Relaxed structures: amorphous La40Si35Ta25 oxynitride with 40% N

A learned potential made each cell by melting and quenching, and set its density. DFT then relaxed only the atoms.

A cell of the glass (La12N20O30Si11Ta8), relaxed in r2SCAN:
81
Lattice="10.5377 0 0 0 10.5377 0 0 0 10.5377" pbc="T T T"
O 6.053 5.433 0.163
Si 3.23 7.025 0.204
O 3.985 10.398 0.436
Ta 1.257 2.379 0.466
N 2.273 8.293 0.95
O 1.32 4.316 1.244
O 7.434 7.65 1.309
O 5.268 2.871 1.422
O 9.26 4.472 1.381
Ta 9.013 0.144 1.519
N 10.22 1.563 1.505
Ta 7.123 2.696 1.541
O 3.705 6.04 1.474
N 7.087 0.827 1.55
Ta 5.693 6.818 1.748
O 9.976 9.024 1.826
O 2.366 2.18 2.164
Si 0.128 4.907 2.232
N 0.145 6.599 2.353
La 4.386 0.859 2.481
O 5.202 8.414 2.721
Ta 1.42 8.166 2.835
N 6.275 5.704 3.138
O 1.975 9.993 3.197
La 3.04 4.48 3.288
La 8.616 7.396 3.408
O 8.964 0.263 3.522
N 7.244 3.011 3.567
N 0.471 4.124 3.742
La 0.669 1.331 3.763
N 2.589 7.328 4.143
Si 6.969 4.59 4.231
O 4.167 2.528 4.288
O 6.073 0.424 4.4
O 10.516 8.446 4.528
Ta 7.787 1.42 4.71
N 8.486 5.191 4.758
Si 9.847 4.14 5.011
La 5.057 8.844 5.026
O 9.485 2.495 5.133
O 5.959 4.617 5.576
O 7.233 8.07 5.661
Si 2.711 6.822 5.758
Ta 5.037 1.898 5.874
N 3.254 5.246 5.901
O 8.682 10.396 6.061
O 4.127 0.301 6.293
N 6.963 2.073 6.328
Ta 0.2 8.83 6.332
O 0.949 0.01 6.525
O 10.263 4.565 6.545
Si 4.672 4.713 6.694
O 3.807 7.718 6.81
Si 7.938 9.11 6.759
N 1.443 7.397 6.858
N 4.245 3.074 7.159
La 8.023 5.879 7.167
N 9.251 8.206 7.426
O 6.84 9.737 7.741
La 2.553 0.908 7.98
N 5.492 5.434 8.038
Si 2.661 7.755 8.121
La 1.223 4.672 8.336
La 8.052 1.382 8.377
N 2.669 9.261 8.848
O 5.915 1.303 9.136
O 7.189 7.252 9.058
N 2.497 6.487 9.278
O 9.386 5.431 9.353
Si 5.814 6.427 9.404
O 2.608 2.805 9.602
La 5.042 3.366 9.573
N 10.467 3.078 9.705
La 6.084 9.65 10.01
N 7.712 3.189 10.217
N 4.805 7.569 10.238
O 8.629 10.045 10.197
Si 9.176 4.047 10.276
La 9.307 7.716 10.29
O 1.569 0.459 10.4
Si 2.576 9.689 10.511

A cell of the glass (La12N20O30Si11Ta8), relaxed in r2SCAN:
81
Lattice="10.5377 0 0 0 10.5377 0 0 0 10.5377" pbc="T T T"
O 1.727 7.976 0.222
La 10.316 9.426 0.249
O 6.032 6.536 0.514
O 1.647 0.369 0.642
Ta 9.861 4.217 0.588
O 5.213 3.938 0.838
La 2.892 5.354 0.853
N 7.858 10.395 0.977
Si 4.477 2.442 1.148
N 8.201 5.273 1.097
La 3.637 9.557 1.077
Ta 7.639 1.871 1.597
N 9.368 2.602 1.626
N 0.749 4.706 1.601
O 3.038 2.939 1.684
Ta 6.503 5.159 1.939
O 9.032 8.016 1.987
N 5.284 1.358 2.142
O 3.392 7.453 2.154
La 1.134 2.023 2.493
Ta 8.121 9.578 2.693
O 6.95 3.482 2.774
O 10.014 10.219 2.798
O 3.639 5.202 3.34
O 5.885 9.511 3.27
N 7.66 0.906 3.388
N 6.499 6.365 3.452
Si 5.925 0.662 3.554
Si 3.146 6.733 3.591
O 1.835 10.174 3.868
La 9.76 6.708 3.996
O 1.649 6.892 4.219
Si 0.258 10.267 4.245
Ta 6.071 7.797 4.519
O 7.946 8.579 4.483
O 4.095 7.561 4.663
O 2.234 2.412 4.763
N 10.387 1.225 4.98
La 4.266 3.524 5.036
N 5.588 1.243 5.082
O 8.598 4.957 5.066
La 8.124 2.639 5.176
O 10.465 8.954 5.17
Si 1.269 1.651 5.835
La 2.305 8.77 5.929
N 6.478 7.2 6.309
O 6.392 3.983 6.366
O 4.518 9.592 6.413
Si 5.277 0.511 6.603
O 1.863 0.388 6.686
Ta 7.524 5.638 6.668
O 3.538 4.732 6.813
N 9.16 6.687 7.037
La 8.854 9.102 7.012
O 1.131 2.682 7.13
O 4.4 1.694 7.378
N 8.98 3.051 7.517
N 6.607 0.054 7.636
Si 0.027 3.598 7.943
N 0.86 5.132 7.879
Si 2.628 5.152 8.08
Si 10.388 6.505 8.18
N 0.609 8.043 8.281
La 5.186 8.175 8.291
N 6.942 5.556 8.617
La 5.512 3.428 8.661
N 3.096 6.695 8.685
N 9.181 0.292 8.941
La 2.401 1.353 8.926
Si 8.981 2.035 8.97
O 3.002 9.34 8.975
O 3.04 4.031 9.236
Si 2.075 7.977 9.162
O 7.814 8.367 9.368
Ta 7.162 0.046 9.538
N 10.422 2.953 9.578
O 9.665 6.047 9.671
N 7.438 2.053 9.938
Ta 7.686 6.531 10.028
O 5.561 9.593 10.141
O 4.341 1.75 10.217

A cell of the glass (La13N20O29Si11Ta7), relaxed in r2SCAN:
80
Lattice="10.5295 0 0 0 10.5295 0 0 0 10.5295" pbc="T T T"
N 5.019 9.192 0.144
O 1.67 6.564 0.22
Si 7.325 2.337 0.28
N 10.429 0.619 0.434
N 8.643 5.597 0.387
O 8.89 2.827 0.642
N 6.411 3.73 0.618
Ta 0.749 2.314 1.019
O 6.849 1.101 1.215
O 2.835 2.293 1.252
Si 9.114 4.314 1.385
N 1.103 8.991 1.392
Ta 5.069 7.685 1.469
Si 1.693 7.422 1.66
O 8.759 9.23 1.769
N 0.084 3.943 2.088
Si 6.484 4.316 2.214
N 3.366 7.578 2.222
O 2.627 4.802 2.315
O 5.8 5.797 2.295
Ta 10.387 10.231 2.463
O 4.01 0.412 2.608
O 8.078 4.434 2.716
La 8.522 7.146 2.655
N 1.208 1.207 2.776
Si 2.87 1.562 2.803
N 0.62 6.636 2.789
O 6.129 8.464 2.782
Si 1.13 5.01 2.978
O 9.137 0.885 3.34
O 5.846 3.358 3.324
La 6.905 0.993 3.6
O 3.221 2.514 4.058
La 4.057 4.783 4.125
O 0.052 9.244 4.093
La 4.325 9.251 4.358
N 1.346 4.811 4.715
O 8.54 6.503 4.846
O 5.201 1.259 5.295
La 0.684 7.356 5.319
O 6.514 9.499 5.396
O 2.737 10.52 5.543
La 10.512 0.775 5.57
O 3.072 7.53 5.574
O 8.366 1.904 5.665
La 8.422 4.215 5.777
Ta 3.466 1.671 6.117
O 3.814 3.706 6.422
N 1.576 2.302 6.524
O 6.399 3.585 6.548
Ta 1.535 4.237 6.536
N 5.074 6.033 6.494
La 7.249 7.649 6.512
Si 3.601 6.811 6.99
N 0.981 9.412 7.04
La 6.737 0.911 7.062
Si 5.164 4.448 7.161
O 10.304 4.577 7.174
O 9.616 7.578 7.241
O 8.905 10.131 7.481
N 2.347 5.768 7.607
N 4.053 0.844 7.812
Ta 2.742 9.814 7.816
Si 10.08 9.049 7.853
N 3.957 8.189 8.054
O 7.734 5.635 8.198
O 6.595 8.833 8.542
N 5.179 4.32 8.849
La 10.287 6.136 9.144
O 7.244 1.666 9.342
Si 5.225 8.262 9.257
N 10.207 8.774 9.519
N 2.245 10.186 9.589
Ta 6.671 5.258 9.687
O 1.282 3.384 10.06
N 5.553 6.769 10.143
La 8.103 9.936 10.212
La 3.117 4.791 10.325
Si 0.816 9.726 10.409
La 4.277 0.834 10.476

A cell of the glass (La12N20O30Si11Ta8), relaxed in r2SCAN:
81
Lattice="10.5377 0 0 0 10.5377 0 0 0 10.5377" pbc="T T T"
Si 5.948 4.575 0.032
N 7.604 4.984 0.122
Ta 1.204 8.561 0.052
N 5.567 2.857 0.318
Si 4.361 7.317 0.274
Si 5.818 1.114 0.78
N 4.942 5.735 0.901
O 0.268 7.246 1.254
La 8.387 7.474 1.262
N 2.1 9.708 1.315
N 7.218 0.517 1.485
N 4.333 0.733 1.484
N 4.601 8.297 1.706
O 1.724 2.197 1.769
La 10.326 3.467 1.842
Si 3.676 9.788 2.05
O 1.695 4.889 2.084
La 3.739 3.352 2.222
O 9.408 1.286 2.622
Si 8.105 0.261 2.906
Ta 4.998 6.706 2.881
O 9.687 5.55 3.013
Ta 0.903 6.348 2.965
O 6.849 6.887 2.993
N 8.702 9.155 3.125
O 2.853 7.103 3.293
La 1.029 0.548 3.378
O 4.132 5.067 3.73
N 0.788 8.408 3.778
N 3.34 9.843 3.782
Si 2.44 8.461 4.196
O 5.291 2.723 4.327
O 7.301 0.409 4.367
O 0.373 3.064 4.379
Si 9.809 8.801 4.409
O 4.926 7.315 4.681
O 8.018 3.173 4.806
N 1.177 5.759 4.867
La 6.808 8.591 4.943
Ta 3.066 5.811 5.246
Si 6.466 3.31 5.281
O 10.048 10.169 5.287
La 9.399 5.024 5.396
O 9.111 7.671 5.424
O 1.976 1.416 5.507
La 4.287 1.007 5.672
Si 1.283 2.902 5.749
O 2.628 7.872 5.701
N 6.399 4.92 5.841
N 2.702 3.899 6.031
La 8.797 1.342 6.201
O 6.405 2.261 6.639
N 0.093 3.107 7.005
O 5.14 9.759 7.031
N 3.999 5.933 7.109
O 6.749 7.664 7.204
Ta 6.017 5.846 7.365
O 8.079 10.184 7.759
Ta 3.454 4.027 7.851
N 4.089 2.136 8.006
O 8.157 5.509 7.989
La 9.274 7.997 8.008
La 2.984 8.106 7.964
Ta 6.218 9.272 8.599
Ta 5.872 2.36 8.66
Si 0.443 3.284 8.691
O 0.767 7.591 8.729
O 7.924 2.882 8.809
N 5.507 4.446 8.812
N 2.044 3.776 9.03
Si 8.366 4.45 9.247
O 2.01 9.828 9.165
N 5.024 8.052 9.417
O 9.99 4.364 9.493
N 6.042 0.583 9.597
O 0.177 1.914 9.598
O 7.661 8.507 9.719
La 8.704 0.584 10.06
La 2.556 1.214 10.109
O 2.778 7.275 10.412
O 9.995 9.312 10.39

A cell of the glass (La12N20O30Si11Ta8), relaxed in r2SCAN:
81
Lattice="10.5377 0 0 0 10.5377 0 0 0 10.5377" pbc="T T T"
La 6.358 1.833 0.09
Si 2.733 1.034 0.2
O 5.514 4.4 0.229
O 5.618 7.039 0.391
La 8.435 9.207 0.581
N 2.728 5.072 0.812
La 9.969 2.598 0.862
La 3.585 8.141 1.043
Si 1.105 5.654 1.071
Si 6.066 5.683 1.132
O 7.701 5.714 1.237
Ta 4.034 3.833 1.541
N 1.313 7.258 1.507
O 2.691 0.919 1.847
O 10.358 9.59 1.851
O 7.808 0.686 1.975
N 0.17 4.691 2.192
O 4.852 10.025 2.197
O 9.304 7.283 2.366
Si 0.224 8.141 2.44
N 5.06 2.344 2.513
N 5.251 5.149 2.556
N 8.23 3.422 2.714
Si 4.168 0.845 2.77
Ta 8.871 5.387 2.905
O 10.286 1.751 3.075
O 2.863 4.141 3.199
O 4.005 7.369 3.373
Ta 8.428 1.536 3.506
Ta 6.308 3.641 3.748
Ta 1.148 4.519 4.038
N 0.841 8.427 4.027
O 7.378 5.412 4.148
La 1.212 0.312 4.326
N 3.637 0.638 4.344
Ta 4.063 5.727 4.384
N 10.045 5.786 4.602
N 7.02 2.137 4.809
O 9.108 0.246 4.949
La 4.674 9.025 4.912
O 0.993 3.062 5.146
N 5.003 4.094 5.081
N 2.154 5.843 5.106
O 7.192 8.827 5.109
Ta 0.606 7.194 5.422
O 4.926 6.708 5.789
Si 8.367 9.654 5.888
La 4.835 1.884 6.048
La 7.732 6.619 6.127
O 2.43 9.57 6.175
N 9.537 8.489 6.434
O 7.565 10.416 7.153
O 9.497 4.576 7.432
O 0.901 7.217 7.399
La 1.044 3.665 7.457
N 4.815 9.907 7.461
La 7.932 2.841 7.59
N 2.945 1.642 7.792
O 7.057 5.247 7.887
Ta 2.922 10.255 7.861
O 10.248 1.84 8.047
O 6.664 8 7.972
Si 10.452 8.437 7.952
Si 6.382 9.607 8.106
N 5.576 2.57 8.337
La 5.022 6.185 8.269
N 0.819 9.824 8.393
N 3.194 4.336 8.544
Si 3.944 2.784 8.788
Si 0.106 0.638 9.076
O 9.484 7.974 9.2
La 8.877 5.647 9.423
O 3.07 6.871 9.444
O 6.633 10.154 9.629
Si 2.433 5.376 9.66
N 0.695 5.172 9.93
O 8.252 3.215 9.953
O 3.176 10.185 9.999
O 9.368 0.488 10.062
O 1.211 1.375 10.182
N 3.774 2.364 10.484

A cell of the glass (La12N19O29Si11Ta7), relaxed in r2SCAN:
78
Lattice="10.4219 0 0 0 10.4219 0 0 0 10.4219" pbc="T T T"
O 2.002 2.472 0.025
Ta 5.399 9.118 0.172
O 9.156 4.112 0.517
Si 7.018 6.064 0.495
O 5.87 7.291 0.616
N 1.025 9.44 0.642
O 8.501 6.664 0.893
La 3.78 5.727 1.104
La 9.108 9.935 1.255
La 6.045 2.323 1.368
Ta 10.036 5.488 1.365
N 6.322 4.893 1.503
Ta 2.282 2.024 1.819
N 5.4 10.127 1.756
O 3.897 3.088 1.869
Si 1.952 9.264 2.043
O 0.263 1.497 2.129
O 8.179 1.74 2.104
O 2.85 7.896 2.101
O 1.604 5.233 2.303
N 2.904 0.273 2.524
Si 9.482 2.401 2.824
N 9.849 4.069 2.944
O 10.029 6.823 2.874
Si 6.41 5.125 3.187
O 8.302 8.882 3.197
Si 4.525 10.336 3.192
O 0.866 9.26 3.258
Si 1.037 4.267 3.533
N 1.927 2.857 3.607
O 4.844 5.576 3.644
Si 8.766 7.446 3.766
O 5.181 1.27 3.871
O 6.597 3.657 3.925
N 7.502 6.25 3.878
O 9.405 1.996 4.428
La 1.701 7.3 4.367
O 4.449 9.21 4.393
La 4.062 3.27 4.667
La 1.026 0.712 4.805
O 1.021 5.043 4.951
La 7.221 1.636 5.331
La 5.666 7.196 5.334
N 9.493 7.421 5.361
La 8.94 4.85 5.492
N 1.389 9.06 5.934
O 2.966 1.52 6.129
O 3.498 6.896 6.506
Ta 10.235 8.499 6.786
La 3.966 9.862 6.84
N 4.24 4.265 6.851
O 7.063 5.951 6.857
O 7.326 3.417 6.963
N 9.194 10.244 7.01
N 6.183 0.593 7.06
O 5.96 8.458 7.271
O 10.418 2.308 7.499
Si 3.435 5.644 7.564
O 1.844 5.174 7.902
Ta 7.252 9.712 7.905
N 9.565 5.471 7.951
Si 10.18 0.773 8.099
La 2.33 2.644 8.135
Si 8.089 6.349 8.113
O 8.432 7.93 8.149
Ta 5.769 4.472 8.197
N 1.36 0.223 8.327
N 0.881 7.697 8.382
Si 0.601 6.042 8.629
La 8.618 3.186 8.983
N 4.294 5.584 9.063
N 7.156 5.57 9.303
O 5.946 3.063 9.412
Ta 1.832 9.152 9.38
O 9.332 0.934 9.478
N 3.767 9.251 9.481
N 6.917 9.913 9.809
O 0.806 5.792 10.263
